Relaxed structures from a DFT study of randomly placed Ta vacancies in TaSi2 (P6222); 5.8 per 100 lattice sites, or 17% of the Ta sites

They can include metastable forms, forms that only their symmetry keeps from distorting, and reference structures, such as a clean host or a free molecule. Many lattices were held, and may come from another functional. Learned potentials proposed many of the starting structures, and made any amorphous part.

A periodic cell (126 Si and 52 Ta atoms), relaxed in PBEsol with the lattice free:
178
Lattice="-11.7862 4.1029 -0.0146 2.3324 4.077 -13.1132 -7.0708 -12.2832 -6.5858" pbc="T T T"
Si -15.366 -3.364 -18.681
Ta -10.634 -6.173 -18.633
Ta -5.954 -6.145 -18.606
Si -12.942 -4.766 -18.629
Si -8.339 -4.756 -18.525
Si -2.345 -2.796 -16.519
Si -14.173 -1.224 -16.456
Ta -7.064 -8.188 -16.417
Si -9.403 -6.8 -16.431
Si -4.707 -6.847 -16.422
Si -11.713 -5.298 -16.445
Si -7.024 -5.269 -16.405
Ta -14.126 -4.101 -16.437
Si -6.904 -2.756 -16.411
Si -11.797 -2.656 -16.383
Si -9.273 -1.81 -16.323
Si -4.598 -1.921 -16.216
Si -12.884 -0.625 -14.351
Si -10.603 0.65 -14.383
Ta -12.919 -6.169 -14.258
Si -15.359 -4.746 -14.253
Si -10.493 -4.715 -14.319
Si -8.252 -3.381 -14.336
Si -3.683 -3.437 -14.315
Si -8.206 -0.594 -14.293
Si -5.99 0.532 -14.3
Si -10.68 3.414 -14.275
Si -8.256 4.696 -14.262
Si -8.285 -8.825 -14.222
Si -10.546 -7.515 -14.245
Si -5.839 -7.451 -14.194
Ta -8.195 -6.112 -14.246
Si -12.886 -3.44 -14.247
Ta -15.265 -2.039 -14.242
Ta -10.576 -2.023 -14.177
Ta -1.238 -2.049 -14.222
Si -3.779 -0.708 -14.197
Si -1.189 0.62 -14.226
Ta -3.607 2.012 -14.219
Si -6.065 3.348 -14.196
Si -5.832 -5.024 -13.819
Si -10.566 -8.839 -12.06
Ta -15.33 -6.136 -12.053
Ta -10.623 -6.124 -12.056
Si -12.939 -4.765 -12.054
Si -8.119 -4.743 -12.074
Si -10.646 -3.456 -12.056
Si -15.416 -3.424 -12.057
Si -5.887 -3.284 -12.144
Ta -12.974 -2.047 -12.058
Si -5.895 -0.764 -12.112
Si -13.049 0.62 -12.085
Si -8.29 0.736 -12.142
Ta -10.647 2.04 -12.053
Si -8.262 3.296 -12.149
Si -10.671 4.729 -12.073
Ta -8.28 6.122 -12.076
Si -5.833 -8.808 -12.02
Si -13.015 -7.58 -12.044
Si -8.294 -7.515 -12.042
Si -3.528 -4.748 -12.038
Ta -3.515 -2.062 -12
Ta -8.268 -2.038 -12.043
Si -1.155 -0.676 -12.043
Si -10.548 -0.633 -12.041
Si -3.623 0.638 -12.028
Ta -5.915 1.991 -12.034
Ta -1.205 2.031 -12.029
Si -3.52 3.42 -12.025
Si 1.194 3.43 -12.027
Si -5.957 4.712 -12.035
Si -1.256 4.745 -12.014
Si -9.437 -9.48 -9.874
Ta -11.792 -8.17 -9.851
Ta -7.079 -8.173 -9.863
Si -14.167 -6.868 -9.854
Si -9.424 -6.868 -9.868
Si -4.817 -6.771 -9.948
Si -6.999 -5.47 -9.948
Si -11.806 -5.405 -9.857
Ta -14.204 -4.092 -9.857
Ta -9.412 -4.113 -9.876
Si -11.804 -2.794 -9.87
Si -14.188 -1.304 -9.882
Si -9.428 -1.306 -9.858
Ta -11.791 0.001 -9.853
Si -9.416 1.296 -9.881
Si -11.785 2.789 -9.868
Si -7.078 2.788 -9.851
Ta -9.425 4.103 -9.869
Si -7.062 5.409 -9.868
Si -9.422 6.922 -9.865
Si -6.993 -10.87 -9.779
Si -16.598 -5.501 -9.751
Ta -4.736 -4.056 -9.808
Si -7.077 -2.801 -9.843
Si -2.368 -2.801 -9.838
Si -4.762 -1.298 -9.844
Ta -7.089 -0.01 -9.837
Ta -2.374 0 -9.848
Si -4.753 1.293 -9.831
Si -0.001 1.312 -9.849
Si -2.362 2.823 -9.846
Ta -4.728 4.102 -9.827
Ta -10.617 -10.235 -7.693
Si -13.06 -8.816 -7.677
Si -8.293 -8.831 -7.693
Si -10.549 -7.553 -7.655
Si -15.299 -7.526 -7.699
Ta -12.976 -6.143 -7.667
Ta -8.301 -6.087 -7.684
Si -10.675 -4.736 -7.672
Si -12.963 -3.467 -7.652
Ta -15.318 -2.058 -7.701
Ta -10.66 -2.057 -7.69
Ta -1.186 -2.035 -7.663
Si -13.035 -0.659 -7.673
Si -3.597 -0.649 -7.659
Si -10.57 0.663 -7.676
Si -1.143 0.666 -7.654
Ta -8.265 2.018 -7.672
Ta -3.53 2.054 -7.685
Ta 1.171 2.075 -7.654
Si -10.658 3.468 -7.672
Si -8.189 4.744 -7.67
Si -5.899 -7.403 -7.589
Si -5.932 -4.877 -7.579
Si -15.48 -4.729 -7.632
Si -3.52 -3.458 -7.628
Si -8.272 -3.333 -7.58
Ta -5.898 -2.07 -7.632
Si -8.286 -0.775 -7.599
Si -5.905 0.751 -7.57
Si -5.898 3.313 -7.567
Si -5.919 -9.097 -5.86
Si -8.2 -7.553 -5.494
Ta -15.32 -6.147 -5.492
Ta -10.616 -6.12 -5.506
Si -3.591 -4.774 -5.468
Ta -12.905 -2.007 -5.49
Ta -3.574 -2.015 -5.467
Si -10.483 -0.648 -5.511
Si -1.167 -0.633 -5.476
Si -8.255 0.628 -5.459
Si -13.066 0.658 -5.506
Si -3.702 0.682 -5.483
Ta -10.618 2.048 -5.493
Ta -1.186 2.046 -5.462
Si -8.155 3.385 -5.498
Si -10.662 4.775 -5.474
Si -12.913 -7.543 -5.394
Si -13.01 -4.711 -5.423
Si -8.328 -4.67 -5.443
Si -10.654 -3.474 -5.365
Si -6.105 -3.505 -5.436
Si -15.208 -3.405 -5.395
Si -5.92 -0.65 -5.436
Ta -11.815 0.042 -3.364
Si -4.824 1.416 -3.37
Si -6.998 2.703 -3.352
Ta -4.822 -4.1 -3.263
Si -2.407 -2.821 -3.29
Si -7.255 -2.718 -3.299
Si -14.176 -1.364 -3.327
Si -9.481 -1.38 -3.337
Si -4.762 -1.316 -3.287
Ta -2.383 0.039 -3.291
Si -9.438 1.315 -3.303
Si -11.811 2.813 -3.318
Ta -9.406 4.068 -3.336
Si -11.621 -2.601 -3.188
Ta -7.128 -0.03 -3.207
Si -10.662 3.481 -1.151
Ta -1.198 -2.019 -1.112
Si -3.602 -0.643 -1.103
Si -5.854 0.65 -1.1
Si -1.098 0.684 -1.096
Ta -8.263 2.023 -1.109

A periodic cell (126 Si and 52 Ta atoms), relaxed in PBEsol with the lattice free:
178
Lattice="-2.3467 4.0692 13.1154 11.8351 -4.0956 6.5845 7.0754 12.218 0.003" pbc="T T T"
Si 1.179 0.762 1.021
Ta 3.582 2.06 1.138
Si 3.503 4.75 1.117
Ta 5.906 6.116 1.118
Si 5.807 8.82 1.082
Ta 8.313 10.197 1.127
Si 7.197 2.664 3.196
Si 4.613 9.558 3.2
Si 4.734 -1.366 3.297
Ta 2.368 0.001 3.281
Si 0.019 1.303 3.314
Si 4.764 1.255 3.286
Si 2.383 2.802 3.284
Ta 4.809 4.048 3.258
Ta 7.032 8.189 3.26
Si 9.464 9.402 3.314
Si 7.074 10.937 3.305
Si 2.427 5.457 3.353
Si 7.196 5.497 3.369
Si 4.645 6.736 3.383
Si 9.398 6.749 3.406
Si 12.859 8.775 5.343
Si 8.378 0.547 5.425
Si 8.222 3.424 5.433
Si 10.706 7.489 5.356
Si 3.603 8.697 5.448
Si 5.913 -0.721 5.458
Si 10.61 -0.716 5.544
Si 3.633 0.656 5.459
Ta 10.633 1.98 5.479
Ta 1.252 2.055 5.461
Ta 5.946 2.055 5.467
Si 12.918 3.402 5.489
Si 3.52 3.523 5.462
Si 10.646 4.715 5.481
Si 1.265 4.761 5.515
Si 6.011 4.771 5.487
Ta 13.007 6.085 5.472
Si 5.82 7.454 5.495
Si 8.27 8.716 5.473
Ta 5.849 10.195 5.489
Ta 10.577 10.185 5.495
Si 8.205 11.546 5.464
Si 15.407 7.348 5.648
Si 5.901 13.044 5.581
Si 15.388 8.887 7.547
Si 8.307 -0.803 7.572
Si 13.029 -0.778 7.62
Si 5.889 0.624 7.633
Ta 8.289 1.983 7.6
Ta 3.549 2.055 7.647
Si 5.962 3.429 7.647
Si 3.538 4.826 7.583
Si 8.349 4.763 7.607
Si 8.306 7.336 7.557
Si 3.567 7.37 7.564
Si 13.117 7.478 7.617
Si 10.595 8.747 7.639
Si 8.152 12.885 7.641
Ta 10.672 -2.06 7.748
Si 10.607 0.624 7.683
Ta 12.995 1.985 7.67
Si 1.159 3.42 7.661
Si 10.61 3.427 7.746
Si 15.442 3.452 7.709
Si 12.992 4.705 7.657
Ta 1.18 6.122 7.732
Ta 5.958 6.085 7.72
Ta 10.675 6.097 7.669
Si 17.76 7.457 7.706
Si 5.875 8.797 7.662
Ta 3.532 10.154 7.65
Ta 8.267 10.171 7.655
Ta 12.981 10.153 7.69
Si 5.948 11.63 7.667
Si 10.677 11.569 7.653
Si 14.265 6.734 9.747
Ta 7.12 0.012 9.844
Si 4.746 1.305 9.822
Si 2.351 2.781 9.838
Si 7.144 2.771 9.774
Ta -0.006 4.106 9.842
Si 11.797 5.3 9.836
Si 9.451 6.802 9.836
Ta 2.343 8.116 9.844
Ta 7.101 8.115 9.847
Ta 11.851 8.108 9.828
Si 4.725 9.407 9.84
Si 9.473 9.391 9.843
Ta 9.439 12.239 9.821
Si 7.003 13.618 9.759
Si 9.489 -1.228 9.89
Ta 11.872 0.016 9.863
Si 9.509 1.36 9.923
Si 11.741 2.707 9.905
Ta 14.14 4.02 9.868
Ta 4.76 4.058 9.853
Si 7.144 5.31 9.892
Si 2.373 5.36 9.853
Si 4.752 6.831 9.863
Ta 16.564 8.172 9.912
Si 14.216 9.421 9.852
Si 7.094 10.897 9.854
Si 11.824 10.912 9.854
Ta 4.714 12.175 9.867
Si 8.357 3.358 11.836
Ta 5.916 2.08 11.986
Si 3.479 3.433 12.038
Si -1.26 3.496 12.022
Si 10.63 4.544 11.983
Si 1.186 4.741 12.041
Ta 3.528 6.111 12.015
Ta 12.979 6.065 12.028
Si 10.611 7.435 12.024
Si 3.572 8.792 12.031
Si 8.335 8.752 12.035
Si 13.054 8.79 12.033
Ta 5.93 10.135 12.037
Ta 10.65 10.171 12.043
Si 3.492 11.559 12.035
Si 8.234 11.573 12.04
Si 5.978 12.865 12.04
Si 10.687 12.851 12.044
Ta 8.261 14.233 12.043
Si 8.265 0.814 12.066
Si 12.976 3.34 12.074
Si 5.912 4.838 12.117
Ta 8.336 6.033 12.052
Si 5.918 7.353 12.115
Si 1.088 7.486 12.055
Si 15.303 7.472 12.056
Ta 15.347 10.236 12.058
Si 12.969 11.597 12.062
Si 10.703 -0.731 12.153
Si 10.674 0.683 14.12
Si 8.439 -0.554 14.227
Si 5.898 0.674 14.242
Ta 3.603 2.034 14.208
Si 10.7 3.287 14.205
Si 1.287 3.421 14.221
Si 6.03 3.441 14.197
Si 8.184 4.639 14.223
Si 3.598 4.734 14.202
Si 12.95 4.677 14.227
Ta 10.637 6.031 14.209
Si 8.281 7.413 14.22
Si 3.662 7.478 14.191
Si 13.077 7.482 14.226
Si 5.858 8.742 14.243
Si 10.575 8.757 14.233
Si 15.363 8.83 14.245
Ta 8.269 10.148 14.183
Ta 12.979 10.179 14.243
Si 5.982 11.559 14.231
Si 10.591 11.584 14.342
Si 8.378 12.823 14.339
Si 7.039 5.451 16.336
Si 9.469 1.368 16.375
Ta 4.751 4.018 16.382
Ta 9.412 4.056 16.404
Si 11.81 5.335 16.412
Si 14.18 6.817 16.418
Si 9.464 6.853 16.401
Ta 7.128 8.14 16.397
Ta 11.844 8.119 16.42
Si 14.192 9.433 16.43
Si 9.462 9.493 16.407
Si 16.646 10.789 16.351
Ta 14.24 12.167 16.418
Si 7.057 2.596 16.538
Si 11.723 2.661 16.527
Si 11.833 10.955 16.452
Si 11.9 13.579 16.564
Si 10.673 4.631 18.599
Ta 12.974 6.102 18.611
Ta 15.436 10.162 18.592
Si 8.255 0.651 18.666
Si 13.029 8.905 18.708

A periodic cell (126 Si and 52 Ta atoms), relaxed in PBEsol with the lattice free:
178
Lattice="-4.7106 -0.017 13.1164 11.7443 -4.0721 6.5517 7.0757 12.2805 -0.0124" pbc="T T T"
Si 1.144 0.588 1.105
Si 3.497 4.745 1.089
Ta 5.882 6.132 1.138
Si 5.895 8.879 1.092
Si 4.711 -1.261 3.249
Si 7.134 2.838 3.24
Si 9.327 9.596 3.16
Si 7.143 10.865 3.151
Ta 2.376 0.035 3.305
Si -0.033 1.264 3.265
Si 4.785 1.298 3.285
Si 2.392 2.77 3.293
Ta 4.738 4.131 3.289
Si 2.352 5.392 3.282
Si 4.714 6.912 3.295
Si 9.347 6.933 3.311
Ta 7.057 8.163 3.259
Ta 11.726 8.233 3.259
Si 4.729 9.558 3.251
Si 7.185 5.442 3.379
Si 5.953 -0.615 5.376
Si -1.255 0.602 5.353
Si 8.154 0.668 5.399
Ta 1.143 1.99 5.435
Ta 5.929 2.113 5.447
Si 12.848 3.445 5.442
Si 8.301 3.583 5.426
Si 5.99 4.786 5.449
Ta 12.904 6.149 5.414
Si 3.615 8.813 5.442
Ta 5.892 10.204 5.442
Ta 10.649 10.238 5.414
Ta 8.227 -2.058 5.502
Si 1.137 -0.791 5.506
Si 10.523 -0.636 5.466
Si 3.569 0.77 5.543
Ta 10.532 2.072 5.493
Si 1.246 4.71 5.471
Si 10.523 4.845 5.51
Ta 3.526 6.095 5.463
Si 10.538 7.437 5.477
Si 5.896 7.517 5.455
Si 15.23 7.555 5.46
Si 8.283 8.925 5.544
Si 12.98 8.863 5.464
Si 3.533 3.344 5.575
Si 8.253 7.462 7.52
Ta 10.585 -2.023 7.633
Si 8.246 -0.613 7.643
Si 5.646 0.703 7.619
Ta 8.197 2.099 7.649
Ta 12.913 2.075 7.646
Si 15.34 3.467 7.646
Si 12.798 4.792 7.622
Si 8.213 4.898 7.579
Ta 15.243 6.131 7.616
Ta 5.869 6.16 7.638
Si 3.62 7.53 7.631
Si 12.929 7.554 7.625
Si 5.921 8.859 7.63
Ta 3.542 10.23 7.624
Si 6.081 11.599 7.597
Ta 5.852 -2 7.676
Si 12.991 -0.663 7.668
Si 3.422 -0.629 7.679
Si 1.253 0.497 7.668
Si 10.503 0.69 7.663
Ta -1.103 1.996 7.663
Si 1.369 3.353 7.652
Si 5.882 3.523 7.652
Si 10.591 3.506 7.674
Si 3.605 4.69 7.714
Ta 1.226 6.097 7.661
Si 15.358 8.819 7.727
Si 10.438 8.958 7.654
Si 17.563 7.547 7.77
Si 11.648 5.527 9.722
Si 9.449 6.817 9.72
Si 7.187 10.862 9.709
Si 7.07 -2.779 9.836
Si 9.362 -1.329 9.825
Si 4.583 -1.226 9.839
Ta -2.294 -0.036 9.828
Ta 6.982 0.043 9.807
Ta 11.747 0.005 9.843
Si 0.157 1.23 9.825
Si 9.359 1.311 9.832
Si 4.541 1.373 9.784
Si 2.574 2.821 9.794
Si 6.911 2.8 9.802
Si 11.725 2.795 9.837
Ta 0.09 4.069 9.832
Ta 14.058 4.136 9.81
Si 6.952 5.37 9.844
Si 14.112 6.93 9.791
Ta 2.374 8.164 9.812
Ta 11.751 8.253 9.83
Si 4.733 9.451 9.798
Si 9.332 9.569 9.792
Ta 9.336 4.086 9.859
Si 2.498 5.409 9.909
Si 4.657 6.823 9.861
Ta 7.06 8.129 9.855
Si 1.235 -0.634 11.904
Si 3.467 0.614 11.95
Si 15.376 7.556 11.907
Ta 5.962 10.211 11.949
Ta 8.202 -2.025 12.042
Si 5.802 -0.657 12.023
Si 10.514 -0.675 12.017
Si -1.074 0.624 12.007
Si 8.245 0.655 12.013
Ta 5.835 2.034 12.04
Ta 1.224 2.08 12.021
Ta 10.558 2.05 12.022
Si -1.171 3.423 12.02
Si 8.12 3.433 12.027
Si 12.876 3.434 12.011
Si 3.577 3.517 11.97
Si 5.828 4.71 11.958
Si 1.336 4.766 12.044
Si 10.632 4.753 11.999
Ta 8.216 6.126 11.993
Ta 12.953 6.142 11.982
Si 5.788 7.482 11.994
Si 10.518 7.517 11.997
Si 8.301 8.818 12.011
Si 12.99 8.848 12.017
Ta 3.523 -2.075 12.056
Si 1.189 7.51 12.051
Si 3.544 8.932 12.129
Si 3.558 11.458 12.111
Si 3.522 7.396 14.044
Ta 3.532 2.07 14.138
Si 8.184 -3.463 14.194
Ta 5.835 -2.045 14.236
Si -1.149 -0.678 14.183
Si 8.292 -0.673 14.22
Si 10.561 0.636 14.202
Si 5.791 0.663 14.211
Ta -1.141 2.017 14.197
Ta 8.197 2.04 14.222
Si 1.245 3.423 14.221
Si 10.641 3.431 14.205
Si 8.15 4.749 14.19
Si 3.558 4.805 14.234
Si 12.893 4.751 14.197
Ta 10.57 6.13 14.205
Ta 5.874 6.163 14.183
Si 8.243 7.532 14.186
Si 13 7.519 14.196
Si 10.522 8.839 14.21
Si 5.766 8.876 14.178
Ta 8.226 10.224 14.173
Si 3.43 -0.617 14.292
Si 1.218 0.624 14.263
Si 5.793 3.487 14.294
Si 7.058 -2.797 16.404
Si 9.447 -1.339 16.398
Si 4.614 -1.238 16.424
Ta 7.037 -0.014 16.386
Si 4.618 1.305 16.375
Si 9.399 1.302 16.388
Si 6.939 2.798 16.394
Si 11.788 2.778 16.412
Ta 9.37 4.087 16.374
Si 6.968 5.391 16.373
Si 11.759 5.396 16.384
Si 9.379 6.906 16.376
Si 14.143 6.88 16.39
Ta 11.758 8.186 16.38
Si 9.41 9.552 16.382
Si 5.929 -3.47 18.594
Ta 8.249 -2.071 18.596
Si 8.277 0.637 18.577
Ta 10.575 2.034 18.566
Si 10.638 4.723 18.564
Ta 12.909 6.153 18.55
